Relaxed structures: Fm-3m ScN(100) on P21/c La2SiO5(010)

6 cells of ScN(100) on 1 of La2SiO5(010), with [01-3] along [001]; the film is strained by +3.1% and −1.7% in the plane and +0.0% along its normal. The learned potential PET-MAD placed the film on the substrate, for up to three pairs of terminations. DFT then relaxed up to 6 Å on each side of the interface, with the rest of the substrate held and the rest of the film rigid, and the same atoms of each slab alone.

The interface (20 La, 60 N, 50 O, 60 Sc and 10 Si atoms), relaxed in r2SCAN+rVV10:
200
Lattice="7.0117 0 0 -2.962 8.7938 0 0 0 53.76" pbc="T T F"
O -0.28 3.738 6.706
O -0.182 1.078 7.493
O 1.026 7.808 7.503
La -1.102 8.633 7.55
La 0.918 5.48 7.753
Si -0.38 2.646 7.86
O -1.247 6.298 7.938
O 3.266 5.423 8.29
O 5.292 2.623 8.859
O 0.806 3.132 8.918
Si 4.555 6.111 9.008
La 5.159 0.142 9.185
O 2.796 0.94 9.307
O 4.349 7.703 9.42
La 3.096 3.392 9.699
O 4.907 5.214 10.308
O 1.329 5.254 10.344
La -0.475 3.397 11.066
O 6.346 0.999 11.227
O 0.948 7.767 11.203
La 1.575 0.075 11.251
Si 1.122 6.204 11.624
O 1.717 2.571 11.678
O 4.192 3.191 11.942
O -0.131 5.59 12.482
O 2.348 6.218 12.732
Si 2.915 2.626 12.786
La 2.444 8.693 13.137
O 3.111 1.05 13.195
O -2.303 7.8 13.15
La 4.545 5.372 13.356
O -0.83 3.582 14.096
O 2.676 3.582 14.057
La 1.04 5.372 14.798
O 6.617 1.05 14.959
O 1.203 7.8 15.004
La -1.062 8.693 15.017
Si -0.591 2.626 15.368
O -1.158 6.218 15.422
O 3.375 5.59 15.672
O 0.674 3.204 16.233
O 5.208 2.575 16.483
Si 4.641 6.167 16.537
La 5.111 0.101 16.887
O 2.846 0.994 16.901
O -2.568 7.744 16.946
La 3.01 3.422 17.107
O 1.373 5.212 17.847
O 4.879 5.212 17.808
La -0.496 3.422 18.549
O 0.938 7.744 18.71
La 1.605 0.101 18.768
O 6.352 0.994 18.755
Si 1.135 6.167 19.118
O 1.702 2.575 19.172
O 4.18 3.204 19.422
O -0.156 5.626 19.95
O 2.332 6.225 20.233
Si 2.919 2.6 20.285
La 2.466 8.721 20.645
O 3.099 1.04 20.735
O -2.304 7.78 20.656
La 4.518 5.39 20.784
O -0.701 3.511 21.394
O 2.699 3.581 21.543
La 0.956 5.339 22.172
O -0.17 1.029 22.404
O 1.19 7.821 22.562
Si -0.525 2.612 22.73
La -1.068 8.609 22.7
O -1.273 6.143 22.861
O 3.168 5.677 23.111
O 5.088 2.37 23.51
O 0.653 3.3 23.634
Si 4.503 6.078 23.968
La 3.037 3.221 24.193
La 5.194 0.105 24.303
O 4.405 7.612 24.502
O 3.068 0.928 24.644
O 4.706 4.826 24.951
N 2.703 3.369 26.838
Sc 3.391 1.123 26.917
N 5.563 1.838 26.943
Sc 4.849 4.193 26.939
N 1.278 7.753 26.914
Sc 0.59 2.627 27.029
N 1.355 0.429 27.138
N -0.087 4.865 27.093
Sc 1.972 5.604 27.091
Sc -0.876 7.039 27.055
N 4.062 6.34 27.198
Sc 3.408 8.447 27.175
N 3.462 1.183 29.21
Sc 5.522 1.914 29.194
N 0.628 2.648 29.196
Sc 2.736 3.356 29.208
N 4.798 4.085 29.226
Sc -0.113 4.827 29.228
N 1.978 5.563 29.23
N -0.826 7.044 29.235
Sc 1.391 0.457 29.254
Sc 4.082 6.269 29.274
Sc 1.231 7.784 29.252
N 3.315 8.512 29.267
N 2.716 3.368 31.449
N 1.37 0.448 31.486
Sc 3.462 1.181 31.472
N 5.55 1.911 31.465
Sc 0.624 2.64 31.464
Sc 4.814 4.094 31.47
N -0.111 4.834 31.48
Sc 1.977 5.562 31.472
N 4.072 6.301 31.496
Sc -0.851 7.033 31.477
N 1.237 7.771 31.46
Sc 3.331 8.508 31.474
Sc 1.369 0.44 33.703
N 3.46 1.173 33.703
Sc 5.55 1.906 33.703
N 0.629 2.639 33.703
Sc 2.719 3.372 33.703
N 4.81 4.104 33.703
Sc -0.112 4.837 33.703
N 1.979 5.57 33.703
Sc 4.069 6.303 33.703
N -0.852 7.036 33.703
Sc 1.238 7.769 33.703
N 3.329 8.501 33.703
N 1.369 0.44 35.955
Sc 3.46 1.173 35.955
N 5.55 1.906 35.955
Sc 0.629 2.639 35.955
N 2.719 3.372 35.955
Sc 4.81 4.104 35.955
N -0.112 4.837 35.955
Sc 1.979 5.57 35.955
N 4.069 6.303 35.955
Sc -0.852 7.036 35.955
N 1.238 7.769 35.955
Sc 3.329 8.501 35.955
Sc 1.369 0.44 38.207
N 3.46 1.173 38.207
Sc 5.55 1.906 38.207
N 0.629 2.639 38.207
Sc 2.719 3.372 38.207
N 4.81 4.104 38.207
Sc -0.112 4.837 38.207
N 1.979 5.57 38.207
Sc 4.069 6.303 38.207
N -0.852 7.036 38.207
Sc 1.238 7.769 38.207
N 3.329 8.501 38.207
N 1.369 0.44 40.459
Sc 3.46 1.173 40.459
N 5.55 1.906 40.459
Sc 0.629 2.639 40.459
N 2.719 3.372 40.459
Sc 4.81 4.104 40.459
N -0.112 4.837 40.459
Sc 1.979 5.57 40.459
N 4.069 6.303 40.459
Sc -0.852 7.036 40.459
N 1.238 7.769 40.459
Sc 3.329 8.501 40.459
Sc 1.369 0.44 42.711
N 3.46 1.173 42.711
Sc 5.55 1.906 42.711
N 0.629 2.639 42.711
Sc 2.719 3.372 42.711
N 4.81 4.104 42.711
Sc -0.112 4.837 42.711
N 1.979 5.57 42.711
Sc 4.069 6.303 42.711
N -0.852 7.036 42.711
Sc 1.238 7.769 42.711
N 3.329 8.501 42.711
N 1.369 0.441 44.942
Sc 3.462 1.175 44.926
N 5.55 1.907 44.942
Sc 0.631 2.641 44.926
N 2.719 3.372 44.942
Sc 4.812 4.107 44.926
N -0.112 4.838 44.942
Sc 1.981 5.572 44.926
N 4.069 6.303 44.942
Sc -0.85 7.038 44.926
N 1.238 7.769 44.942
Sc 3.33 8.504 44.926
Sc 1.37 0.441 47.092
N 3.461 1.174 47.12
Sc 5.551 1.907 47.092
N 0.63 2.64 47.12
Sc 2.72 3.373 47.092
N 4.811 4.105 47.12
Sc -0.111 4.838 47.092
N 1.98 5.571 47.12
Sc 4.07 6.304 47.092
N -0.851 7.037 47.12
Sc 1.239 7.77 47.092
N 3.33 8.502 47.12

The strained slab of Fm-3m ScN(100) alone (60 N and 60 Sc atoms), relaxed in r2SCAN+rVV10:
120
Lattice="7.0117 0 0 -2.962 8.7938 0 0 0 33.6" pbc="T T F"
N 1.359 0.446 6.756
Sc 3.45 1.176 6.763
N 5.539 1.911 6.756
Sc 0.619 2.642 6.763
N 2.709 3.377 6.756
Sc 4.8 4.108 6.763
N -0.122 4.843 6.756
Sc 1.969 5.573 6.763
N 4.059 6.308 6.756
Sc -0.862 7.039 6.763
N 1.228 7.774 6.756
Sc 3.319 8.505 6.763
Sc 1.359 0.444 8.935
N 3.449 1.177 8.928
Sc 5.54 1.91 8.935
N 0.619 2.643 8.928
Sc 2.709 3.375 8.935
N 4.799 4.109 8.928
Sc -0.122 4.841 8.935
N 1.968 5.574 8.928
Sc 4.059 6.306 8.935
N -0.863 7.04 8.928
Sc 1.228 7.772 8.935
N 3.318 8.506 8.928
N 1.359 0.445 11.173
Sc 3.45 1.177 11.173
N 5.54 1.911 11.173
Sc 0.619 2.642 11.173
N 2.709 3.376 11.173
Sc 4.8 4.108 11.173
N -0.122 4.842 11.173
Sc 1.969 5.573 11.173
N 4.059 6.307 11.173
Sc -0.862 7.039 11.173
N 1.228 7.773 11.173
Sc 3.319 8.505 11.173
Sc 1.359 0.444 13.402
N 3.449 1.177 13.402
Sc 5.54 1.91 13.402
N 0.619 2.643 13.402
Sc 2.709 3.376 13.402
N 4.799 4.108 13.402
Sc -0.122 4.841 13.402
N 1.968 5.574 13.402
Sc 4.059 6.307 13.402
N -0.862 7.04 13.402
Sc 1.228 7.772 13.402
N 3.318 8.505 13.402
N 1.359 0.444 15.654
Sc 3.449 1.177 15.654
N 5.54 1.91 15.654
Sc 0.619 2.643 15.654
N 2.709 3.376 15.654
Sc 4.799 4.108 15.654
N -0.122 4.841 15.654
Sc 1.968 5.574 15.654
N 4.059 6.307 15.654
Sc -0.862 7.04 15.654
N 1.228 7.772 15.654
Sc 3.318 8.505 15.654
Sc 1.359 0.444 17.906
N 3.449 1.177 17.906
Sc 5.54 1.91 17.906
N 0.619 2.643 17.906
Sc 2.709 3.376 17.906
N 4.799 4.108 17.906
Sc -0.122 4.841 17.906
N 1.968 5.574 17.906
Sc 4.059 6.307 17.906
N -0.862 7.04 17.906
Sc 1.228 7.772 17.906
N 3.318 8.505 17.906
N 1.359 0.444 20.159
Sc 3.449 1.177 20.159
N 5.54 1.91 20.159
Sc 0.619 2.643 20.159
N 2.709 3.376 20.159
Sc 4.799 4.108 20.159
N -0.122 4.841 20.159
Sc 1.968 5.574 20.159
N 4.059 6.307 20.159
Sc -0.862 7.04 20.159
N 1.228 7.772 20.159
Sc 3.318 8.505 20.159
Sc 1.359 0.444 22.411
N 3.449 1.177 22.411
Sc 5.54 1.91 22.411
N 0.619 2.643 22.411
Sc 2.709 3.376 22.411
N 4.799 4.108 22.411
Sc -0.122 4.841 22.411
N 1.968 5.574 22.411
Sc 4.059 6.307 22.411
N -0.862 7.04 22.411
Sc 1.228 7.772 22.411
N 3.318 8.505 22.411
N 1.358 0.445 24.641
Sc 3.451 1.179 24.625
N 5.539 1.91 24.641
Sc 0.62 2.645 24.625
N 2.708 3.376 24.641
Sc 4.801 4.111 24.625
N -0.123 4.842 24.641
Sc 1.97 5.576 24.625
N 4.058 6.307 24.641
Sc -0.861 7.042 24.625
N 1.227 7.773 24.641
Sc 3.32 8.508 24.625
Sc 1.36 0.445 26.792
N 3.45 1.178 26.82
Sc 5.54 1.911 26.792
N 0.619 2.644 26.82
Sc 2.71 3.377 26.792
N 4.8 4.109 26.82
Sc -0.121 4.842 26.792
N 1.969 5.575 26.82
Sc 4.059 6.308 26.792
N -0.862 7.041 26.82
Sc 1.229 7.773 26.792
N 3.319 8.506 26.82
